Relaxed point defects in Mg2SiO4 (Pnma)

Each is one defect in a periodic cell, named by the atoms that it adds and removes. Nearby atoms may have rearranged, and its site needn't be the most stable one. Unless it was free, the lattice is the bulk crystal's, which may come from another functional.

Mg in place of one Si atom (Mg33O64Si15, charge +2), loosely relaxed in r2SCAN:
112
Lattice="0 -5.9748 -9.5043 0 5.9748 -9.5043 10.1837 -5.9748 0" pbc="T T T"
O 1.594 -0.246 -17.776
Si 0.912 -1.534 -17.013
Mg 5.089 -2.989 -16.658
Si 9.237 -4.468 -16.295
O 3.302 -0.098 -15.676
O 8.526 -5.766 -15.585
O 8.532 -3.171 -15.57
O 0.56 1.494 -15.589
O 6.027 -1.483 -15.545
O 3.432 -3.223 -15.356
O 0.86 -1.518 -15.396
O 5.652 -4.489 -15.33
Si 4.157 -4.496 -14.62
Mg 2.71 -1.615 -14.425
Mg 10.176 -5.969 -14.271
Mg 7.378 -4.472 -14.239
Si 6.071 -1.468 -13.938
O 4.516 -1.263 -13.295
O 6.791 -6.162 -13.222
O 9.247 -4.476 -13.157
O 6.702 -2.756 -13.187
O 4.176 -4.434 -13.002
O 1.671 -2.775 -12.974
O 1.684 -0.165 -12.968
O 9.658 -7.447 -12.93
Si 0.984 -1.473 -12.238
Mg 5.137 -5.902 -11.866
Mg 2.261 -4.458 -11.922
Mg 5.075 -2.97 -11.884
Mg 2.172 1.54 -11.885
Mg 7.932 -7.456 -11.844
Mg 7.932 -1.513 -11.809
Mg 5.245 -0.054 -11.693
Si 9.214 -4.497 -11.542
O 8.521 -9.134 -10.825
O 6.065 -7.416 -10.795
O 8.519 -5.791 -10.819
O 0.532 -4.48 -10.838
O 8.513 -3.196 -10.834
O 6.067 -1.536 -10.764
O 0.523 1.477 -10.817
O 3.424 -5.74 -10.566
O 3.428 -3.139 -10.602
O 0.967 -1.489 -10.618
O 3.481 0.22 -10.637
O 5.632 1.566 -10.603
O 3.399 2.817 -10.574
O 0.87 4.483 -10.612
O 5.633 -4.436 -10.539
Si 4.117 -4.432 -9.861
Si 4.128 1.531 -9.873
Mg 2.783 -7.445 -9.569
Mg 7.384 -4.488 -9.474
Mg 0.027 -2.994 -9.508
Mg 10.155 -3.003 -9.513
Mg 2.841 -1.479 -9.546
Mg 0.007 -0.02 -9.494
Mg 10.127 -0.008 -9.522
Mg 7.382 1.517 -9.461
Si 6.072 -7.469 -9.184
Si 6.082 -1.508 -9.141
O 6.769 -8.762 -8.46
O 4.553 -7.501 -8.528
O 6.758 -6.168 -8.462
O 6.831 -2.788 -8.452
O 4.578 -1.543 -8.452
O 6.749 -0.179 -8.46
O 9.257 -10.448 -8.407
O 9.253 -4.5 -8.408
O 4.163 1.481 -8.263
O 9.683 -7.49 -8.158
O 4.121 -4.417 -8.238
O 9.597 -1.518 -8.211
O 1.702 -0.221 -8.196
O 1.638 3.151 -8.204
O 1.723 -2.828 -8.125
Si 1.004 -1.514 -7.455
Mg 5.026 -5.98 -7.271
Mg 2.238 -4.673 -7.234
Mg 5.298 -3.09 -7.173
Mg 2.273 1.48 -7.186
Mg 7.923 -7.465 -7.104
Mg 7.93 -1.475 -7.081
Mg 5.084 -0.018 -7.149
Si 9.232 -4.475 -6.796
O 8.524 -5.779 -6.077
O 8.524 -3.178 -6.076
O 0.545 1.486 -6.082
O 5.758 -4.579 -5.986
O 5.986 -1.523 -6.027
O 1.003 -1.502 -5.832
O 3.448 0.169 -5.803
O 3.642 -3.516 -4.866
Mg 10.177 -8.955 -4.755
Mg 10.173 -5.959 -4.76
Mg 4.425 -5.394 -4.828
Mg 10.159 -2.985 -4.751
Mg 7.391 -4.42 -4.744
Mg 2.791 -1.363 -4.639
Si 6.031 -1.464 -4.411
O 6.679 -6.081 -3.718
O 9.234 -4.458 -3.657
O 6.683 -2.797 -3.703
O 4.551 -1.37 -3.668
O 3.943 -4.02 -3.574
O 9.585 -7.435 -3.454
O 1.59 -2.763 -3.413
O 1.621 -0.169 -3.413
Si 0.882 -1.461 -2.714
Mg 5.088 -2.841 -2.315
Si 9.215 -4.461 -2.038
O 8.485 -5.759 -1.336

Mg in place of one Si atom (Mg33O64Si15, charge +1, atomic moments summing to 0.9 μB), loosely relaxed in r2SCAN:
112
Lattice="0 -5.9748 -9.5043 0 5.9748 -9.5043 10.1837 -5.9748 0" pbc="T T T"
O 1.572 -0.24 -17.799
Si 0.907 -1.526 -17.023
Mg 5.084 -2.979 -16.655
Si 9.24 -4.471 -16.292
O 3.309 -0.127 -15.675
O 8.523 -5.767 -15.584
O 8.536 -3.172 -15.568
O 0.561 1.492 -15.587
O 6.04 -1.49 -15.542
O 3.429 -3.232 -15.36
O 0.843 -1.52 -15.405
O 5.653 -4.489 -15.333
Si 4.157 -4.498 -14.623
Mg 2.711 -1.602 -14.458
Mg 10.18 -5.973 -14.273
Mg 7.378 -4.47 -14.241
Si 6.07 -1.456 -13.937
O 4.52 -1.26 -13.289
O 6.799 -6.15 -13.217
O 9.25 -4.476 -13.153
O 6.702 -2.75 -13.185
O 4.176 -4.431 -13.005
O 1.674 -2.777 -12.98
O 1.686 -0.165 -12.969
O 9.659 -7.45 -12.934
Si 0.987 -1.473 -12.247
Mg 7.933 -7.458 -11.851
Mg 5.148 -5.898 -11.869
Mg 2.261 -4.458 -11.925
Mg 5.068 -2.961 -11.891
Mg 2.176 1.55 -11.899
Mg 7.929 -1.516 -11.813
Mg 5.245 -0.047 -11.703
Si 9.218 -4.499 -11.536
O 8.524 -9.136 -10.82
O 6.069 -7.417 -10.792
O 8.52 -5.793 -10.818
O 0.532 -4.482 -10.838
O 8.515 -3.195 -10.832
O 6.063 -1.531 -10.76
O 0.527 1.474 -10.812
O 3.428 -5.737 -10.572
O 3.429 -3.135 -10.604
O 0.969 -1.493 -10.624
O 3.484 0.218 -10.635
O 5.631 1.567 -10.604
O 3.395 2.818 -10.57
O 0.864 4.482 -10.616
O 5.637 -4.43 -10.547
Si 4.122 -4.43 -9.865
Si 4.127 1.533 -9.874
Mg 2.787 -7.438 -9.561
Mg 7.384 -4.498 -9.471
Mg 0.034 -3 -9.505
Mg 10.158 -3.007 -9.509
Mg 2.84 -1.483 -9.541
Mg 0.009 -0.025 -9.494
Mg 10.123 -0.011 -9.522
Mg 7.378 1.523 -9.46
Si 6.073 -7.468 -9.178
Si 6.078 -1.509 -9.137
O 6.771 -8.763 -8.454
O 4.555 -7.501 -8.53
O 6.756 -6.168 -8.457
O 6.829 -2.789 -8.452
O 6.748 -0.179 -8.46
O 9.252 -10.449 -8.405
O 9.256 -4.508 -8.404
O 4.576 -1.541 -8.445
O 4.163 1.479 -8.263
O 9.69 -7.498 -8.164
O 4.131 -4.418 -8.245
O 9.587 -1.525 -8.216
O 1.704 -0.225 -8.196
O 1.637 3.155 -8.209
O 1.732 -2.838 -8.124
Si 1.011 -1.524 -7.458
Mg 5.016 -5.987 -7.252
Mg 2.258 -4.719 -7.215
Mg 5.299 -3.097 -7.16
Mg 2.268 1.484 -7.184
Mg 7.926 -7.46 -7.105
Mg 7.933 -1.482 -7.076
Mg 5.087 -0.018 -7.144
Si 9.235 -4.488 -6.789
O 8.541 -5.793 -6.07
O 8.517 -3.19 -6.076
O 0.55 1.488 -6.078
O 5.742 -4.567 -5.964
O 5.992 -1.519 -6.021
O 1.008 -1.507 -5.834
O 3.451 0.162 -5.801
O 3.617 -3.48 -4.879
Mg 10.18 -8.956 -4.757
Mg 10.172 -5.961 -4.767
Mg 4.366 -5.361 -4.844
Mg 7.374 -4.422 -4.754
Mg 10.157 -2.984 -4.756
Mg 2.801 -1.374 -4.628
Si 6.04 -1.455 -4.402
O 6.694 -6.084 -3.707
O 9.236 -4.458 -3.655
O 6.701 -2.783 -3.697
O 4.561 -1.359 -3.655
O 3.924 -4.001 -3.57
O 9.58 -7.431 -3.458
O 1.583 -2.758 -3.415
O 1.619 -0.168 -3.414
Si 0.877 -1.461 -2.717
Mg 5.09 -2.842 -2.327
Si 9.214 -4.461 -2.038
O 8.483 -5.759 -1.335

O in place of one Mg atom (Mg31O65Si16, charge +2), loosely relaxed in r2SCAN:
112
Lattice="0 -5.9748 -9.5043 0 5.9748 -9.5043 10.1837 -5.9748 0" pbc="T T T"
O 1.502 0.014 -17.465
Si 0.873 -1.527 -16.881
Mg 5.096 -2.99 -16.636
Si 9.113 -4.512 -16.366
O 0.579 1.356 -15.687
O 8.517 -5.793 -15.579
O 8.618 -3.199 -15.573
O 6.051 -1.5 -15.545
O 5.648 -4.482 -15.312
O 3.432 -3.187 -15.316
O 0.889 -1.49 -15.295
O 3.528 0.103 -15.217
Si 4.145 -4.487 -14.601
Mg 10.095 -6.033 -14.182
Mg 7.335 -4.494 -14.175
Mg 2.816 -1.557 -14.236
Si 6.058 -1.497 -13.93
O 6.767 -6.194 -13.206
O 9.271 -4.47 -13.178
O 6.773 -2.79 -13.211
O 4.56 -1.517 -13.215
O 4.172 -4.488 -12.987
O 9.617 -7.498 -12.903
O 1.658 -2.792 -12.923
O 1.622 -0.193 -12.948
Si 0.946 -1.496 -12.212
Mg 5.098 -5.983 -11.88
Mg 2.288 -4.475 -11.896
Mg 5.109 -3.005 -11.878
Mg 5.089 -0.018 -11.886
Mg 2.274 1.482 -11.931
Mg 7.891 -7.465 -11.82
Mg 7.892 -1.483 -11.847
Si 9.239 -4.461 -11.545
O 8.51 -9.147 -10.824
O 6.023 -7.491 -10.778
O 8.525 -5.757 -10.842
O 0.525 -4.484 -10.835
O 8.543 -3.155 -10.841
O 6.03 -1.496 -10.786
O 0.553 1.511 -10.833
O 5.656 -4.501 -10.601
O 3.452 -3.204 -10.572
O 0.927 -1.476 -10.602
O 3.422 0.163 -10.567
O 5.623 1.474 -10.566
O 3.418 2.749 -10.587
O 0.957 4.53 -10.576
O 3.429 -5.796 -10.534
Si 4.128 1.46 -9.857
Si 4.169 -4.494 -9.841
Mg 2.915 -7.545 -9.637
Mg 2.841 -1.528 -9.58
Mg 10.066 -0.001 -9.581
Mg 10.166 -5.961 -9.516
Mg 7.35 -4.48 -9.469
Mg 0.007 -2.968 -9.521
Mg 7.325 1.502 -9.514
Mg 0.004 3.002 -9.535
Si 6.066 -7.486 -9.161
Si 6.052 -1.487 -9.169
O 4.559 -7.483 -8.461
O 6.787 -6.192 -8.458
O 6.768 -2.779 -8.456
O 4.549 -1.478 -8.469
O 6.763 -0.186 -8.45
O 9.234 -10.468 -8.443
O 6.765 -8.788 -8.438
O 9.273 -4.444 -8.408
O 4.319 -4.497 -8.256
O 1.661 -2.679 -8.274
O 9.613 -7.451 -8.182
O 9.642 -1.467 -8.186
O 1.615 -0.134 -8.16
O 4.145 1.494 -8.239
O 1.727 3.346 -8.183
Si 0.929 -1.46 -7.474
Mg 5.097 -5.966 -7.162
Mg 5.007 -2.99 -7.155
Mg 7.906 -7.431 -7.103
Mg 7.847 -1.538 -7.095
Mg 5.086 -0.004 -7.132
Mg 2.313 1.516 -7.149
O 1.761 -4.9 -7.022
Si 9.24 -4.466 -6.792
O 8.55 -5.769 -6.073
O 8.535 -3.169 -6.072
O 0.564 1.534 -6.092
O 6.015 -1.504 -6.034
O 0.924 -1.513 -5.857
O 5.636 -4.506 -5.779
O 3.434 0.196 -5.816
O 3.518 -3.124 -5.708
Si 4.136 -4.477 -5.073
Mg 2.823 -1.466 -4.775
Mg 10.167 -8.902 -4.706
Mg 7.373 -4.491 -4.709
Mg 10.163 -3.011 -4.709
Mg 0.018 0.021 -4.748
Si 6.04 -1.51 -4.418
O 6.748 -6.17 -3.707
O 9.243 -4.482 -3.657
O 6.737 -2.815 -3.707
O 4.55 -1.488 -3.689
O 4.148 -4.504 -3.458
O 9.64 -7.432 -3.402
O 1.641 -2.778 -3.416
O 1.675 -0.179 -3.434
Si 0.963 -1.463 -2.704
Mg 5.094 -3.009 -2.383
Si 9.21 -4.464 -2.043
O 8.483 -5.764 -1.341

O in place of one Mg atom (Mg31O65Si16), loosely relaxed in r2SCAN:
112
Lattice="0 -5.9748 -9.5043 0 5.9748 -9.5043 10.1837 -5.9748 0" pbc="T T T"
Mg 0.062 -0.032 -18.997
O 1.681 -0.38 -17.8
Si 0.961 -1.571 -17.005
Mg 5.091 -2.981 -16.633
Si 9.134 -4.452 -16.369
O 0.57 1.685 -15.74
O 8.631 -5.765 -15.574
O 8.515 -3.181 -15.573
O 6.023 -1.502 -15.521
O 0.926 -1.509 -15.373
O 5.654 -4.48 -15.309
O 3.443 -3.177 -15.318
O 3.493 0.162 -15.214
Si 4.15 -4.471 -14.6
Mg 2.847 -1.473 -14.303
Mg 7.353 -4.469 -14.181
Mg 10.137 -2.933 -14.207
Mg 0.008 -0.077 -14.235
Si 6.045 -1.483 -13.904
O 6.805 -6.162 -13.199
O 9.303 -4.497 -13.184
O 6.779 -2.781 -13.197
O 4.559 -1.511 -13.172
O 4.176 -4.471 -12.987
O 9.651 -7.508 -12.915
O 1.681 -2.815 -12.93
O 1.648 -0.212 -12.923
Si 0.972 -1.527 -12.213
Mg 5.127 -5.955 -11.868
Mg 2.303 -4.496 -11.893
Mg 5.107 -2.978 -11.876
Mg 5.096 0.027 -11.902
Mg 2.299 1.501 -11.945
Mg 7.902 -7.486 -11.85
Mg 7.9 -1.495 -11.826
Si 9.254 -4.503 -11.549
O 8.514 -9.171 -10.831
O 6.045 -7.47 -10.769
O 8.557 -5.809 -10.846
O 0.546 -4.481 -10.818
O 8.536 -3.21 -10.847
O 6.031 -1.471 -10.763
O 0.566 1.47 -10.836
O 3.466 -5.76 -10.574
O 5.673 -4.459 -10.608
O 0.959 -1.532 -10.581
O 3.429 0.224 -10.577
O 5.635 1.51 -10.566
O 3.431 2.817 -10.564
O 0.924 4.444 -10.622
O 3.441 -3.167 -10.541
Si 4.138 1.521 -9.857
Si 4.183 -4.47 -9.842
Mg 10.103 -8.957 -9.552
Mg 2.909 -1.439 -9.608
Mg 2.832 -7.44 -9.549
Mg 7.351 -4.482 -9.455
Mg 10.181 -3.012 -9.508
Mg 0.006 -0.007 -9.528
Mg 7.339 1.483 -9.504
Si 6.057 -7.473 -9.151
Si 6.068 -1.479 -9.144
O 9.221 -10.446 -8.451
O 4.558 -7.486 -8.453
O 6.784 -6.187 -8.45
O 6.767 -8.781 -8.439
O 9.258 -4.524 -8.396
O 6.796 -2.766 -8.448
O 4.561 -1.475 -8.447
O 6.766 -0.17 -8.43
O 4.338 -4.455 -8.267
O 9.623 -7.467 -8.175
O 9.618 -1.532 -8.182
O 1.704 -0.308 -8.192
O 4.163 1.487 -8.238
O 1.594 3.038 -8.165
O 1.511 -2.897 -8.041
Si 0.876 -1.439 -7.389
O 1.683 -4.11 -7.201
Mg 7.846 -7.42 -7.083
Mg 4.978 -5.957 -7.118
Mg 5.076 -2.998 -7.109
Mg 7.922 -1.537 -7.097
Mg 5.106 -0.002 -7.119
Mg 2.302 1.469 -7.149
Si 9.239 -4.503 -6.777
O 8.535 -5.801 -6.058
O 8.552 -3.2 -6.061
O 0.56 1.44 -6.07
O 6.08 -1.462 -6.02
O 5.658 -4.49 -5.809
O 0.893 -1.481 -5.803
O 3.436 0.206 -5.81
O 3.592 -3.036 -5.698
Si 4.133 -4.449 -5.112
Mg 0.029 2.96 -4.753
Mg 10.167 -5.956 -4.708
Mg 7.341 -4.477 -4.723
Mg 2.867 -1.475 -4.747
Si 6.064 -1.479 -4.403
O 6.76 -6.164 -3.686
O 6.761 -2.784 -3.692
O 4.582 -1.43 -3.663
O 9.256 -4.485 -3.641
O 4.166 -4.458 -3.468
O 1.635 -2.801 -3.451
O 9.625 -7.452 -3.416
O 1.665 -0.199 -3.423
Si 0.953 -1.5 -2.721
Mg 5.087 -2.969 -2.39
Si 9.231 -4.503 -2.027
O 8.528 -5.794 -1.311

O in place of one Mg atom (Mg31O65Si16, charge -2), loosely relaxed in r2SCAN:
112
Lattice="0 -5.9748 -9.5043 0 5.9748 -9.5043 10.1837 -5.9748 0" pbc="T T T"
O 1.656 -0.303 -17.817
Si 0.973 -1.5 -16.997
Mg 5.069 -2.961 -16.641
Si 9.222 -4.471 -16.283
O 8.481 -5.777 -15.593
O 8.46 -3.176 -15.587
O 3.609 -0.577 -15.616
O 6.078 -1.529 -15.546
O 0.46 1.535 -15.534
O 0.89 -1.529 -15.371
O 5.641 -4.48 -15.322
O 3.405 -3.244 -15.324
Si 4.147 -4.507 -14.618
Mg 2.771 -1.642 -14.254
Mg 0.072 0.036 -14.312
Mg 7.387 -4.475 -14.244
Si 6.033 -1.495 -13.934
O 6.772 -6.162 -13.209
O 6.75 -2.787 -13.202
O 4.543 -1.512 -13.193
O 9.247 -4.474 -13.144
O 9.617 -7.455 -12.959
O 4.158 -4.482 -13.004
O 1.618 -2.818 -12.931
O 1.663 -0.223 -12.924
Si 0.919 -1.498 -12.231
Mg 7.913 -7.459 -11.858
Mg 5.131 -5.951 -11.882
Mg 2.286 -4.491 -11.899
Mg 5.109 -2.979 -11.897
Mg 7.899 -1.488 -11.854
Mg 5.069 0.019 -11.915
Mg 2.264 1.492 -11.938
Si 9.225 -4.474 -11.534
O 8.53 -9.148 -10.832
O 6.074 -7.473 -10.805
O 8.518 -5.773 -10.825
O 0.551 -4.485 -10.832
O 8.519 -3.173 -10.825
O 6.033 -1.468 -10.792
O 0.541 1.495 -10.825
O 3.467 -5.764 -10.589
O 5.677 -4.463 -10.639
O 3.461 -3.173 -10.595
O 0.894 -1.485 -10.624
O 3.426 0.204 -10.577
O 5.633 1.508 -10.577
O 3.419 2.805 -10.571
O 0.897 4.463 -10.639
Si 4.182 -4.466 -9.868
Si 4.132 1.506 -9.864
Mg 2.814 -7.428 -9.526
Mg 0.04 -5.968 -9.466
Mg 10.164 -5.975 -9.495
Mg 7.345 -4.467 -9.468
Mg 0.072 -3.011 -9.452
Mg 10.181 -2.985 -9.491
Mg 2.808 -1.505 -9.543
Mg 7.385 1.498 -9.469
Si 6.088 -7.495 -9.188
Si 6.058 -1.467 -9.174
O 6.776 -8.79 -8.466
O 4.587 -7.507 -8.529
O 6.8 -6.2 -8.477
O 6.775 -2.754 -8.465
O 4.556 -1.454 -8.484
O 6.752 -0.164 -8.464
O 9.234 -10.452 -8.406
O 9.215 -4.478 -8.397
O 4.403 -4.462 -8.303
O 1.7 -2.657 -8.285
O 9.629 -7.455 -8.172
O 9.618 -1.519 -8.174
O 1.614 -0.104 -8.185
O 4.168 1.5 -8.247
O 1.629 3.118 -8.179
Si 0.975 -1.465 -7.493
Mg 5.106 -5.963 -7.211
Mg 5.02 -2.963 -7.166
Mg 2.254 1.502 -7.157
Mg 7.914 -7.486 -7.097
Mg 7.91 -1.479 -7.094
Mg 5.102 0.008 -7.146
Si 9.199 -4.48 -6.781
O 8.487 -5.776 -6.068
O 8.469 -3.194 -6.066
O 0.507 1.502 -6.059
O 6.047 -1.464 -6.035
O 0.919 -1.444 -5.868
O 2.92 -5.289 -5.754
O 5.53 -4.548 -5.808
O 3.443 0.18 -5.83
O 3.642 -2.853 -5.707
Si 4.054 -4.277 -5.109
Mg 10.149 -5.969 -4.763
Mg 0.008 -2.983 -4.803
Mg 10.124 -2.974 -4.766
Mg 2.799 -1.402 -4.764
Mg 7.298 -4.488 -4.743
Si 6.03 -1.471 -4.419
O 6.731 -6.166 -3.708
O 6.715 -2.794 -3.722
O 4.556 -1.419 -3.653
O 9.228 -4.479 -3.644
O 9.616 -7.465 -3.459
O 4.142 -4.432 -3.484
O 1.647 -2.787 -3.449
O 1.639 -0.187 -3.436
Si 0.927 -1.499 -2.74
Mg 5.074 -2.959 -2.382
Si 9.233 -4.477 -2.024
O 8.523 -5.778 -1.323

O in place of one Mg atom (Mg31O65Si16, charge -1, atomic moments summing to 0.9 μB), loosely relaxed in r2SCAN:
112
Lattice="0 -5.9748 -9.5043 0 5.9748 -9.5043 10.1837 -5.9748 0" pbc="T T T"
O 1.692 -0.315 -17.763
Si 0.967 -1.534 -16.981
Mg 5.086 -2.964 -16.658
Si 9.253 -4.486 -16.271
O 3.413 -0.419 -15.99
O 8.485 -5.784 -15.589
O 8.491 -3.184 -15.585
O 6.022 -1.469 -15.56
O 0.492 1.485 -15.504
O 0.905 -1.533 -15.356
O 5.637 -4.466 -15.33
O 3.416 -3.2 -15.329
O 3.076 0.38 -14.944
Si 4.143 -4.484 -14.625
Mg 0.004 0.015 -14.273
Mg 7.381 -4.47 -14.247
Mg 2.729 -1.645 -14.249
Si 6.031 -1.466 -13.943
O 4.516 -1.461 -13.255
O 6.763 -6.167 -13.221
O 6.729 -2.765 -13.227
O 9.228 -4.469 -13.144
O 9.602 -7.476 -12.951
O 4.154 -4.463 -13.013
O 1.62 -2.804 -12.925
O 1.617 -0.202 -12.896
Si 0.903 -1.497 -12.215
Mg 5.119 -5.947 -11.902
Mg 2.283 -4.486 -11.9
Mg 5.095 -2.965 -11.916
Mg 7.905 -1.484 -11.851
Mg 5.076 0.023 -11.894
Mg 2.242 1.497 -11.895
Mg 7.91 -7.461 -11.848
Si 9.214 -4.472 -11.535
O 8.526 -9.154 -10.822
O 6.067 -7.473 -10.812
O 8.515 -5.773 -10.827
O 0.554 -4.483 -10.828
O 8.513 -3.168 -10.826
O 6.021 -1.466 -10.8
O 0.525 1.505 -10.818
O 5.675 -4.458 -10.656
O 3.467 -5.76 -10.587
O 3.463 -3.161 -10.604
O 0.885 -1.49 -10.611
O 3.423 0.211 -10.575
O 5.631 1.51 -10.567
O 3.425 2.813 -10.56
O 0.918 4.478 -10.625
Si 4.186 -4.455 -9.886
Si 4.13 1.508 -9.856
Mg 2.825 -7.434 -9.541
Mg 0.047 -5.959 -9.467
Mg 10.157 -5.974 -9.491
Mg 7.352 -4.45 -9.494
Mg 10.176 -2.985 -9.499
Mg 2.796 -1.501 -9.538
Mg 7.395 1.493 -9.466
Mg 0.075 -3.008 -9.447
Si 6.102 -7.497 -9.199
Si 6.052 -1.465 -9.179
O 6.78 -8.789 -8.461
O 4.602 -7.481 -8.522
O 6.827 -6.198 -8.506
O 6.763 -2.755 -8.469
O 4.549 -1.444 -8.489
O 6.752 -0.166 -8.465
O 9.264 -10.461 -8.392
O 9.214 -4.471 -8.397
O 4.411 -4.45 -8.317
O 1.704 -2.669 -8.278
O 9.634 -7.455 -8.167
O 9.635 -1.505 -8.172
O 1.614 -0.107 -8.184
O 4.168 1.508 -8.242
O 1.619 3.102 -8.172
Si 0.981 -1.47 -7.496
Mg 5.232 -5.911 -7.285
Mg 4.988 -2.946 -7.187
Mg 5.1 0.017 -7.151
Mg 2.25 1.488 -7.16
Mg 7.936 -7.497 -7.103
Mg 7.899 -1.481 -7.102
Si 9.2 -4.482 -6.782
O 8.483 -5.777 -6.069
O 8.477 -3.191 -6.067
O 0.506 1.498 -6.056
O 6.017 -1.481 -6.042
O 0.929 -1.456 -5.869
O 5.535 -4.573 -5.811
O 3.435 0.201 -5.831
O 3.562 -2.957 -5.737
Si 4.123 -4.269 -5.06
Mg 10.158 -5.979 -4.76
Mg 0.028 -2.997 -4.79
Mg 10.127 -2.989 -4.751
Mg 2.792 -1.414 -4.782
Mg 7.342 -4.484 -4.722
Si 6.03 -1.477 -4.424
O 6.729 -6.148 -3.704
O 6.707 -2.805 -3.73
O 4.546 -1.438 -3.678
O 9.235 -4.487 -3.636
O 4.138 -4.418 -3.459
O 9.627 -7.469 -3.446
O 1.656 -2.791 -3.436
O 1.647 -0.186 -3.436
Si 0.94 -1.495 -2.733
Mg 5.08 -2.949 -2.364
Si 9.234 -4.479 -2.015
O 8.531 -5.784 -1.313

O in place of one Mg atom (Mg31O65Si16, charge +1, atomic moments summing to 0.9 μB), loosely relaxed in r2SCAN:
112
Lattice="0 -5.9748 -9.5043 0 5.9748 -9.5043 10.1837 -5.9748 0" pbc="T T T"
O 1.493 -0.003 -17.48
Si 0.873 -1.535 -16.887
Mg 5.096 -2.99 -16.636
Si 9.125 -4.51 -16.368
O 0.578 1.354 -15.691
O 8.525 -5.79 -15.579
O 8.622 -3.201 -15.572
O 6.052 -1.504 -15.537
O 5.648 -4.482 -15.315
O 3.431 -3.189 -15.319
O 0.894 -1.491 -15.301
O 3.535 0.092 -15.22
Si 4.145 -4.489 -14.604
Mg 10.103 -6.033 -14.186
Mg 7.338 -4.493 -14.175
Mg 2.824 -1.556 -14.233
Si 6.061 -1.501 -13.919
O 6.772 -6.188 -13.203
O 9.281 -4.469 -13.177
O 6.779 -2.796 -13.207
O 4.562 -1.522 -13.206
O 4.168 -4.487 -12.991
O 1.627 -0.194 -12.953
O 9.616 -7.496 -12.91
O 1.657 -2.793 -12.925
Si 0.944 -1.494 -12.217
Mg 5.1 -5.982 -11.881
Mg 2.29 -4.475 -11.892
Mg 5.108 -3.004 -11.877
Mg 7.892 -1.481 -11.85
Mg 5.087 -0.019 -11.889
Mg 2.278 1.482 -11.933
Mg 7.888 -7.465 -11.827
Si 9.243 -4.463 -11.542
O 8.509 -9.146 -10.821
O 6.023 -7.492 -10.771
O 8.527 -5.758 -10.842
O 0.526 -4.484 -10.831
O 8.547 -3.154 -10.842
O 6.03 -1.496 -10.779
O 0.556 1.513 -10.83
O 5.658 -4.501 -10.607
O 3.451 -3.202 -10.574
O 0.921 -1.471 -10.61
O 3.422 0.162 -10.57
O 5.626 1.473 -10.569
O 3.419 2.75 -10.587
O 0.955 4.529 -10.578
O 3.429 -5.796 -10.537
Si 4.13 1.457 -9.861
Si 4.17 -4.492 -9.845
Mg 2.915 -7.542 -9.634
Mg 2.828 -1.529 -9.557
Mg 10.074 0.001 -9.572
Mg 10.173 -5.957 -9.508
Mg 7.346 -4.477 -9.469
Mg 0.013 -2.964 -9.515
Mg 7.325 1.5 -9.508
Mg 0.003 3 -9.533
Si 6.065 -7.485 -9.155
Si 6.048 -1.491 -9.16
O 4.557 -7.482 -8.455
O 6.792 -6.195 -8.456
O 6.769 -2.78 -8.452
O 4.547 -1.478 -8.461
O 9.223 -10.466 -8.446
O 6.763 -8.789 -8.435
O 9.268 -4.44 -8.402
O 6.761 -0.188 -8.445
O 4.319 -4.504 -8.263
O 1.647 -2.679 -8.281
O 9.612 -7.443 -8.183
O 9.637 -1.473 -8.185
O 1.617 -0.121 -8.17
O 4.148 1.494 -8.243
O 1.725 3.334 -8.186
Si 0.939 -1.452 -7.486
Mg 5.106 -5.957 -7.159
Mg 2.304 1.499 -7.151
Mg 7.912 -7.427 -7.102
Mg 4.99 -2.996 -7.146
Mg 7.841 -1.541 -7.091
Mg 5.084 -0.008 -7.131
O 1.763 -4.905 -7.04
Si 9.239 -4.462 -6.784
O 8.543 -5.763 -6.069
O 8.535 -3.163 -6.068
O 0.562 1.539 -6.082
O 6.012 -1.5 -6.024
O 0.919 -1.501 -5.863
O 5.635 -4.506 -5.796
O 3.436 0.193 -5.817
O 3.49 -3.131 -5.723
Si 4.135 -4.461 -5.091
Mg 2.831 -1.485 -4.784
Mg 0.018 0.022 -4.753
Mg 10.177 -8.895 -4.711
Mg 7.355 -4.489 -4.714
Mg 10.161 -3.012 -4.71
Si 6.038 -1.507 -4.406
O 6.753 -6.175 -3.698
O 9.241 -4.481 -3.652
O 6.74 -2.81 -3.697
O 4.55 -1.483 -3.674
O 4.149 -4.508 -3.469
O 9.642 -7.429 -3.407
O 1.641 -2.777 -3.415
O 1.674 -0.177 -3.434
Si 0.963 -1.461 -2.707
Mg 5.093 -3.011 -2.389
Si 9.211 -4.463 -2.038
O 8.489 -5.765 -1.334
